Relaxed surfaces of B22N22H2F2Br7Sb5 (P1)

Miller indices refer to the conventional cell with roughly a = 4.3 Å, b = 6.4 Å, c = 32.8 Å, alpha = 93.4°, beta = 86.9°, gamma = 74.5°. A slab's termination, or an adsorbate's site, needn't be the most stable one. Unless it was free, the lattice is the bulk crystal's, which may come from another functional.

A (017) slab (66 B, 21 Br, 6 F, 6 H, 66 N and 15 Sb atoms), relaxed in r2SCAN+rVV10 with the first 97 atoms held:
180
Lattice="4.3378 0 0 -1.0433 54.7122 0 0 0 27.9993" pbc="T T F"
Br 1.933 46.087 11.382
F -0.225 52.391 11.612
Br 1.874 49.814 11.676
H 2.255 52.739 11.736
B 0.367 53.598 11.767
N 1.765 53.618 11.797
N 0.658 0.101 11.883
B 3.553 0.115 11.882
B 1.384 1.355 11.968
N 2.827 1.36 11.952
B 3.551 2.604 12.049
N 0.658 2.6 12.051
B 1.382 3.846 12.135
N 2.827 3.849 12.135
N 0.659 5.094 12.213
B 3.551 5.095 12.216
B 1.382 6.341 12.287
N 2.828 6.342 12.285
N 0.659 7.588 12.363
B 3.551 7.589 12.366
B 1.382 8.835 12.445
N 2.827 8.835 12.442
N 0.658 10.082 12.523
B 3.551 10.082 12.525
B 1.382 11.329 12.606
N 2.827 11.329 12.603
N 0.658 12.575 12.684
B 3.551 12.575 12.686
Sb 3.205 47.882 12.65
B 1.382 13.822 12.768
N 2.827 13.822 12.765
N 0.658 15.068 12.847
B 3.551 15.069 12.848
B 1.382 16.315 12.927
N 2.827 16.316 12.924
N 0.658 17.562 13
B 3.551 17.563 13
B 1.381 18.81 13.074
N 2.827 18.811 13.065
N 0.658 20.055 13.152
B 3.551 20.058 13.154
N 2.828 21.304 13.245
B 1.382 21.299 13.252
B 3.554 22.545 13.345
N 0.659 22.542 13.363
B 1.381 23.787 13.427
N 2.825 23.8 13.428
N 0.637 25.001 13.472
B 3.576 25.019 13.515
H 1.12 25.882 13.534
Br 0.843 28.849 13.521
F 2.979 26.228 13.628
Sb 3.27 30.77 13.581
Br 0.857 32.688 13.565
Sb 1.584 37.844 13.7
Sb -0.583 36.066 14.427
Br -0.124 44.925 14.418
Br -0.201 41.019 14.629
Sb 2.384 43 14.562
Br 1.856 47.909 14.815
Br 2.636 52.03 15.021
Br 3.621 1.045 15.315
F 1.522 3.621 15.251
H 4.001 3.969 15.375
B 2.114 4.828 15.406
N 3.512 4.848 15.436
N 1.362 6.043 15.522
B -0.082 6.057 15.521
B 2.087 7.297 15.607
N 3.53 7.303 15.591
B -0.084 8.547 15.688
N 1.361 8.542 15.69
B 2.085 9.788 15.774
N 3.53 9.791 15.774
B -0.083 11.037 15.855
N 1.362 11.036 15.852
B 2.086 12.284 15.926
N 3.531 12.285 15.924
B -0.084 13.531 16.005
N 1.362 13.531 16.002
B 2.085 14.778 16.084
N 3.531 14.778 16.081
B -0.084 16.025 16.164
N 1.362 16.024 16.162
B 2.085 17.271 16.245
N 3.531 17.271 16.242
B -0.084 18.518 16.325
N 1.362 18.518 16.323
Sb -0.43 53.824 16.289
B 2.085 19.764 16.407
N 3.53 19.764 16.404
B -0.084 21.011 16.487
N 1.361 21.011 16.486
B 2.085 22.258 16.566
N 3.53 22.258 16.563
B -0.084 23.505 16.639
N 1.361 23.505 16.639
Br 2.915 29.513 7.244
Sb 1.147 31.476 7.284
Br 2.944 33.424 7.318
Br 1.164 40.16 7.853
Br 1.111 43.876 7.855
F 3.354 46.442 8.047
H 1.496 46.797 8.121
B -0.392 47.654 8.145
N 1.007 47.676 8.157
B 1.751 48.886 8.225
N 3.194 48.872 8.227
B -0.418 50.126 8.298
N 1.025 50.132 8.282
B 1.75 51.376 8.373
N 3.195 51.372 8.374
B -0.419 52.618 8.459
N 1.026 52.621 8.458
B 1.751 53.866 8.541
N 3.196 53.866 8.538
B 0.626 0.4 8.615
N 2.071 0.401 8.614
B 2.795 1.647 8.695
N 4.24 1.648 8.692
B 0.626 2.894 8.775
N 2.072 2.895 8.773
B 2.796 4.141 8.856
N 4.241 4.141 8.854
B 0.627 5.387 8.937
N 2.072 5.388 8.935
N -0.096 6.635 9.015
B 2.796 6.634 9.016
Sb 2.439 42.039 8.983
B 0.628 7.881 9.096
N 2.073 7.882 9.094
N -0.096 9.129 9.173
B 2.797 9.128 9.174
B 0.628 10.375 9.253
N 2.074 10.376 9.251
N -0.095 11.623 9.329
B 2.797 11.623 9.331
B 0.629 12.869 9.409
N 2.074 12.871 9.407
N -0.095 14.117 9.487
B 2.798 14.118 9.489
B 0.629 15.361 9.574
N 2.075 15.366 9.57
N -0.094 16.607 9.662
B 2.8 16.611 9.668
B 0.631 17.851 9.768
N 2.074 17.863 9.775
N -0.114 19.06 9.865
B 2.826 19.077 9.906
H 0.376 19.933 9.966
F 2.234 20.283 10.074
Sb 0.983 32.011 10.115
Sb 3.148 30.197 10.758
Sb 1.704 37.135 10.91
Br 3.515 39.079 10.892
Br 3.472 35.164 10.979
Br 1.095 42.155 11.15
B 2.084 24.751 16.729
N 3.53 24.752 16.725
B -0.083 25.998 16.828
N 1.362 25.995 16.831
B 2.086 27.238 16.935
N 3.531 27.242 16.935
B -0.081 28.485 17.017
N 1.362 28.482 17.044
B 2.085 29.728 17.07
N 3.529 29.742 17.066
N 1.34 30.942 17.079
B -0.059 30.964 17.077
H 1.823 31.826 17.08
F 3.682 32.177 17.068
Br 1.553 34.814 17.224
Sb -0.34 36.733 17.218
Br 1.567 38.659 17.168
Sb 2.181 43.782 17.334
Sb 0.003 42.001 18.065
Br 2.592 53.647 18.447
Br 1.966 44.624 20.816
Br 1.998 40.717 20.892
Sb 0.191 42.664 20.864

A (017) slab (66 B, 21 Br, 6 F, 6 H, 66 N and 15 Sb atoms), relaxed in r2SCAN+rVV10 with the first 62 atoms held:
180
Lattice="4.3378 0 0 -1.0433 54.7122 0 0 0 24.991" pbc="T T F"
Br 1.153 41.967 10.573
Br 1.933 46.087 10.779
F -0.225 52.391 11.009
Br 1.874 49.814 11.072
H 2.255 52.739 11.133
B 0.367 53.598 11.164
N 1.765 53.618 11.193
N 0.658 0.101 11.28
B 3.553 0.115 11.279
N 2.827 1.36 11.349
B 1.384 1.355 11.364
N 0.658 2.6 11.448
B 3.551 2.604 11.445
B 1.382 3.846 11.532
N 2.827 3.849 11.532
N 0.659 5.094 11.61
B 3.551 5.095 11.613
B 1.382 6.341 11.684
N 2.828 6.342 11.682
N 0.659 7.588 11.759
B 3.551 7.589 11.763
B 1.382 8.835 11.842
N 2.827 8.835 11.839
N 0.658 10.082 11.92
B 3.551 10.082 11.922
B 1.382 11.329 12.002
N 2.827 11.329 12
Sb 3.205 47.882 12.047
N 0.658 12.575 12.08
B 3.551 12.575 12.083
B 1.382 13.822 12.164
N 2.827 13.822 12.162
N 0.658 15.068 12.243
B 3.551 15.069 12.245
B 1.382 16.315 12.324
N 2.827 16.316 12.321
N 0.658 17.562 12.397
B 3.551 17.563 12.397
B 1.381 18.81 12.471
N 2.827 18.811 12.462
N 0.658 20.055 12.549
B 3.551 20.058 12.55
B 1.382 21.299 12.649
N 2.828 21.304 12.641
B 3.554 22.545 12.742
N 0.659 22.542 12.76
B 1.381 23.787 12.824
N 2.825 23.8 12.824
N 0.637 25.001 12.869
B 3.576 25.019 12.912
H 1.12 25.882 12.93
Br 0.843 28.849 12.918
F 2.979 26.228 13.024
Sb 3.27 30.77 12.978
Br 0.857 32.688 12.962
Sb 1.584 37.844 13.097
Sb -0.583 36.066 13.823
Br -0.124 44.925 13.815
Br -0.201 41.019 14.026
Sb 2.384 43 13.959
Br 1.856 47.909 14.212
Br 2.636 52.03 14.418
Br 1.197 40.146 7.191
Br 1.148 43.863 7.378
F 3.398 46.44 7.462
H 1.54 46.795 7.534
B -0.348 47.653 7.554
N 1.05 47.674 7.566
B 1.794 48.885 7.628
N 3.237 48.87 7.631
B -0.375 50.125 7.697
N 1.069 50.131 7.681
B 1.792 51.375 7.771
N 3.237 51.37 7.772
B -0.376 52.617 7.856
N 1.069 52.619 7.855
B 1.793 53.865 7.939
N 3.239 53.864 7.936
B 0.668 0.399 8.013
N 2.113 0.4 8.011
B 2.837 1.646 8.093
N 4.282 1.646 8.09
B 0.668 2.893 8.173
N 2.113 2.893 8.17
N -0.055 4.14 8.252
B 2.837 4.14 8.253
B 0.668 5.386 8.334
N 2.114 5.387 8.332
N -0.055 6.634 8.412
B 2.838 6.633 8.413
Sb 2.484 41.968 8.396
B 0.669 7.88 8.493
N 2.114 7.881 8.491
N -0.054 9.128 8.57
B 2.838 9.128 8.571
B 0.67 10.375 8.65
N 2.115 10.376 8.648
N -0.053 11.623 8.726
B 2.839 11.622 8.728
B 0.671 12.869 8.807
N 2.116 12.871 8.804
N -0.052 14.117 8.884
B 2.84 14.118 8.886
B 0.672 15.362 8.97
N 2.117 15.367 8.967
N -0.051 16.608 9.057
B 2.843 16.612 9.062
Sb 0.929 31.905 9.061
B 0.675 17.853 9.16
N 2.118 17.864 9.167
N -0.07 19.062 9.255
B 2.87 19.078 9.296
Br 0.754 23.251 9.259
H 0.417 19.939 9.35
Sb 3.292 25.137 9.36
F 2.279 20.284 9.463
Br 0.773 27.013 9.457
Sb 3.102 30.467 10.092
Br 3.526 38.952 10.211
Sb 1.707 37.019 10.326
Br 3.467 35.031 10.423
F 1.542 3.693 14.652
H 4.021 4.04 14.75
Br 3.655 1.036 14.77
B 2.135 4.898 14.807
N 3.533 4.917 14.837
B -0.06 6.125 14.934
N 1.383 6.114 14.928
B 2.108 7.366 15.029
N 3.552 7.37 15.033
B -0.064 8.616 15.118
N 1.382 8.612 15.12
B 2.104 9.86 15.2
N 3.55 9.861 15.201
B -0.065 11.108 15.278
N 1.38 11.107 15.28
B 2.103 12.354 15.356
N 3.548 12.355 15.357
B -0.067 13.602 15.434
N 1.378 13.602 15.435
B 2.101 14.849 15.512
N 3.546 14.849 15.513
B -0.069 16.096 15.591
N 1.376 16.096 15.592
B 2.099 17.343 15.671
N 3.545 17.343 15.671
Sb -0.417 53.785 15.714
B -0.07 18.59 15.751
N 1.375 18.589 15.752
B 2.098 19.836 15.833
N 3.543 19.836 15.834
B -0.072 21.083 15.915
N 1.373 21.083 15.917
B 2.096 22.33 15.994
N 3.541 22.33 15.995
B -0.073 23.577 16.069
N 1.372 23.576 16.073
B 2.094 24.824 16.147
N 3.54 24.825 16.142
B -0.074 26.072 16.231
N 1.371 26.069 16.233
B 2.094 27.313 16.329
N 3.54 27.317 16.327
B -0.072 28.56 16.403
N 1.37 28.557 16.432
N 3.537 29.817 16.445
B 2.092 29.804 16.452
B -0.051 31.04 16.46
N 1.347 31.018 16.458
H 1.831 31.901 16.455
F 3.688 32.252 16.463
Br 1.509 38.765 16.539
Sb -0.362 36.811 16.604
Br 1.523 34.894 16.673
Sb 2.253 43.476 16.823
Br 0.511 50.532 17.434
Sb 3.013 48.67 17.573
Br 0.48 46.779 17.675
Sb 0.081 42.045 17.876
Br 2.582 53.701 17.869
